Relaxed structures: P4/nmm PrOI(001) on P4/nmm Ba2OTe(001)

8 cells of PrOI(001) on 5 of Ba2OTe(001), with [1-10] along [120]; the film is strained by −2.9% and −2.9% in the plane and +6.3% along its normal. The learned potential PET-MAD placed the film on the substrate, for up to three pairs of terminations. DFT then relaxed up to 6 Å on each side of the interface, with the rest of the substrate held and the rest of the film rigid, and the same atoms of each slab alone.

The interface (40 Ba, 32 I, 52 O, 32 Pr and 20 Te atoms), relaxed in r2SCAN+rVV10:
176
Lattice="5.0417 10.0835 0 -10.0835 5.0417 0 0 0 50.4" pbc="T T F"
Ba -5.038 2.524 6.959
Ba 0.003 2.524 6.959
Ba -5.038 7.565 6.959
Ba 0.003 7.565 6.959
Ba -5.038 12.607 6.959
Te -7.561 5.045 7.28
Te -2.519 5.045 7.28
Te 2.523 5.045 7.28
Te -2.519 10.087 7.28
Te 2.523 10.087 7.28
O -5.037 2.526 9.339
O 0.005 2.526 9.339
O -5.037 7.567 9.339
O 0.005 7.567 9.339
O -5.037 12.609 9.339
Ba -2.528 2.521 10.24
Ba -5.048 5.042 10.245
Ba -0.006 5.042 10.245
Ba -7.57 7.563 10.24
Ba -2.528 7.563 10.24
Ba 2.514 7.563 10.24
Ba -5.048 10.083 10.245
Ba -0.006 10.083 10.245
Ba 5.036 10.083 10.245
Ba -2.528 12.605 10.24
O -7.563 5.042 11.121
O -2.521 5.042 11.121
O 2.521 5.042 11.121
O -2.521 10.084 11.121
O 2.521 10.084 11.121
Te -5.042 2.521 13.206
Te 0 2.521 13.206
Te -5.042 7.563 13.206
Te 0 7.563 13.206
Te -5.042 12.604 13.206
Ba -7.563 5.042 13.56
Ba -2.521 5.042 13.56
Ba 2.521 5.042 13.56
Ba -2.521 10.084 13.56
Ba 2.521 10.084 13.56
Ba -5.042 2.521 16.874
Ba 0 2.521 16.874
Ba -5.042 7.563 16.874
Ba 0 7.563 16.874
Ba -5.042 12.604 16.874
Te -7.563 5.042 17.228
Te -2.521 5.042 17.228
Te 2.521 5.042 17.228
Te -2.521 10.084 17.228
Te 2.521 10.084 17.228
O -5.042 2.521 19.313
O 0 2.521 19.313
O -5.042 7.563 19.313
O 0 7.563 19.313
O -5.042 12.604 19.313
Ba -2.523 2.517 20.212
Ba -5.042 5.04 20.202
Ba -0.002 5.042 20.207
Ba -7.562 7.566 20.204
Ba -2.522 7.562 20.213
Ba 2.518 7.563 20.214
Ba -5.042 10.085 20.217
Ba -0.005 10.081 20.218
Ba 5.037 10.083 20.202
Ba -2.523 12.599 20.204
O -7.568 5.04 21.084
O -2.521 5.038 21.11
O 2.519 5.043 21.126
O -2.524 10.081 21.129
O 2.516 10.081 21.137
Te -0.015 7.568 23.135
Te -5.038 2.535 23.178
Te 0.001 2.513 23.168
Te -5.055 7.555 23.197
Te -5.035 12.591 23.154
Ba -7.574 5.046 23.466
Ba -2.521 5.026 23.492
Ba 2.522 5.043 23.504
Ba -2.525 10.083 23.512
Ba 2.52 10.084 23.512
I -2.003 2.276 27.113
I -3.239 6.066 27.135
I -8.283 8.563 27.126
I -4.514 9.848 27.111
I -0.73 11.061 27.124
I -5.779 13.638 27.14
I -7.015 4.776 27.154
I 0.557 7.296 27.165
Pr -4.5 3.523 29.065
Pr -0.721 4.792 29.067
Pr -9.555 6.048 29.066
Pr -5.766 7.316 29.065
Pr -1.979 8.573 29.068
Pr 1.797 9.827 29.07
Pr -7.03 11.096 29.07
Pr -3.248 12.347 29.066
O -0.094 2.898 30.298
O -2.615 4.159 30.3
O -5.135 5.419 30.294
O 1.168 5.416 30.309
O -7.657 6.68 30.296
O -1.356 6.678 30.305
O -3.876 7.941 30.297
O 2.429 7.941 30.314
O -6.395 9.201 30.301
O -0.095 9.201 30.31
O -2.616 10.461 30.304
O 3.686 10.464 30.307
O -5.135 11.722 30.302
O 1.165 11.722 30.303
O -1.355 12.981 30.296
O -3.874 14.243 30.299
Pr -1.985 2.268 31.533
Pr -7.027 4.789 31.533
Pr -3.245 6.05 31.533
Pr 0.536 7.31 31.533
Pr -8.287 8.57 31.533
Pr -4.506 9.831 31.533
Pr -0.724 11.091 31.533
Pr -5.766 13.612 31.533
I -4.506 3.527 33.474
I -0.724 4.788 33.474
I -9.547 6.048 33.474
I -5.766 7.309 33.474
I -1.985 8.569 33.474
I 1.797 9.83 33.474
I -7.027 11.09 33.474
I -3.245 12.351 33.474
I -1.986 2.267 36.939
I -7.028 4.788 36.939
I -3.246 6.049 36.939
I 0.535 7.309 36.939
I -8.288 8.569 36.939
I -4.507 9.83 36.939
I -0.726 11.09 36.939
I -5.767 13.611 36.939
Pr -4.507 3.528 38.882
Pr -0.725 4.788 38.882
Pr -9.548 6.049 38.882
Pr -5.767 7.309 38.882
Pr -1.986 8.57 38.882
Pr 1.796 9.83 38.882
Pr -7.027 11.091 38.882
Pr -3.246 12.351 38.882
O -0.095 2.896 40.149
O -2.618 4.156 40.146
O -5.137 5.417 40.149
O 1.163 5.417 40.146
O -7.66 6.677 40.146
O -1.355 6.677 40.149
O -3.878 7.938 40.146
O 2.426 7.937 40.149
O -6.397 9.198 40.149
O -0.097 9.198 40.146
O -2.616 10.458 40.149
O 3.684 10.458 40.146
O -5.139 11.719 40.146
O 1.165 11.719 40.149
O -1.357 12.979 40.146
O -3.876 14.24 40.149
Pr -1.99 2.264 41.408
Pr -7.032 4.785 41.408
Pr -3.251 6.046 41.408
Pr 0.531 7.306 41.408
Pr -8.292 8.567 41.408
Pr -4.511 9.827 41.408
Pr -0.73 11.088 41.408
Pr -5.771 13.608 41.408
I -4.51 3.526 43.381
I -0.729 4.786 43.381
I -9.552 6.047 43.381
I -5.77 7.307 43.381
I -1.989 8.568 43.381
I 1.792 9.828 43.381
I -7.031 11.089 43.381
I -3.249 12.349 43.381

The strained slab of P4/nmm PrOI(001) alone (32 I, 32 O and 32 Pr atoms), relaxed in r2SCAN+rVV10:
96
Lattice="5.0417 10.0835 0 -10.0835 5.0417 0 0 0 30.24" pbc="T T F"
I -1.987 2.269 7.045
I -7.028 4.791 7.045
I -3.248 6.051 7.045
I 0.534 7.312 7.045
I -8.289 8.572 7.045
I -4.508 9.832 7.045
I -0.726 11.093 7.045
I -5.769 13.614 7.045
Pr -4.508 3.53 8.98
Pr -0.727 4.791 8.98
Pr -9.55 6.051 8.98
Pr -5.768 7.312 8.98
Pr -1.987 8.572 8.98
Pr 1.794 9.832 8.98
Pr -7.029 11.093 8.98
Pr -3.247 12.353 8.98
O -0.096 2.9 10.213
O -2.617 4.16 10.213
O -5.138 5.421 10.213
O 1.164 5.421 10.213
O -7.659 6.681 10.213
O -1.357 6.681 10.213
O -3.877 7.942 10.213
O 2.425 7.942 10.213
O -6.399 9.202 10.213
O -0.096 9.202 10.213
O -2.617 10.463 10.213
O 3.685 10.463 10.213
O -5.138 11.723 10.213
O 1.164 11.723 10.213
O -1.357 12.983 10.213
O -3.878 14.244 10.213
Pr -1.987 2.27 11.446
Pr -7.029 4.791 11.446
Pr -3.247 6.051 11.446
Pr 0.534 7.312 11.446
Pr -8.289 8.572 11.446
Pr -4.508 9.832 11.446
Pr -0.727 11.093 11.446
Pr -5.768 13.614 11.446
I -4.508 3.529 13.387
I -0.727 4.79 13.387
I -9.55 6.05 13.387
I -5.768 7.311 13.387
I -1.987 8.571 13.387
I 1.794 9.831 13.387
I -7.029 11.092 13.387
I -3.247 12.352 13.387
I -1.988 2.269 16.852
I -7.03 4.79 16.852
I -3.248 6.05 16.852
I 0.533 7.311 16.852
I -8.29 8.571 16.852
I -4.509 9.832 16.852
I -0.728 11.092 16.852
I -5.769 13.613 16.852
Pr -4.509 3.53 18.795
Pr -0.728 4.79 18.795
Pr -9.55 6.05 18.795
Pr -5.769 7.311 18.795
Pr -1.988 8.571 18.795
Pr 1.793 9.832 18.795
Pr -7.03 11.092 18.795
Pr -3.248 12.352 18.795
O -0.097 2.897 20.063
O -2.62 4.158 20.059
O -5.139 5.418 20.063
O 1.161 5.418 20.059
O -7.662 6.679 20.059
O -1.358 6.679 20.063
O -3.881 7.939 20.059
O 2.424 7.939 20.063
O -6.399 9.199 20.063
O -0.099 9.2 20.059
O -2.618 10.46 20.063
O 3.682 10.46 20.059
O -5.141 11.72 20.059
O 1.163 11.72 20.063
O -1.36 12.981 20.059
O -3.879 14.241 20.063
Pr -1.992 2.266 21.321
Pr -7.034 4.787 21.321
Pr -3.253 6.047 21.321
Pr 0.529 7.308 21.321
Pr -8.294 8.568 21.321
Pr -4.513 9.829 21.321
Pr -0.732 11.089 21.321
Pr -5.774 13.61 21.321
I -4.512 3.528 23.295
I -0.731 4.788 23.295
I -9.554 6.048 23.295
I -5.773 7.309 23.295
I -1.991 8.569 23.295
I 1.79 9.83 23.295
I -7.033 11.09 23.295
I -3.252 12.351 23.295
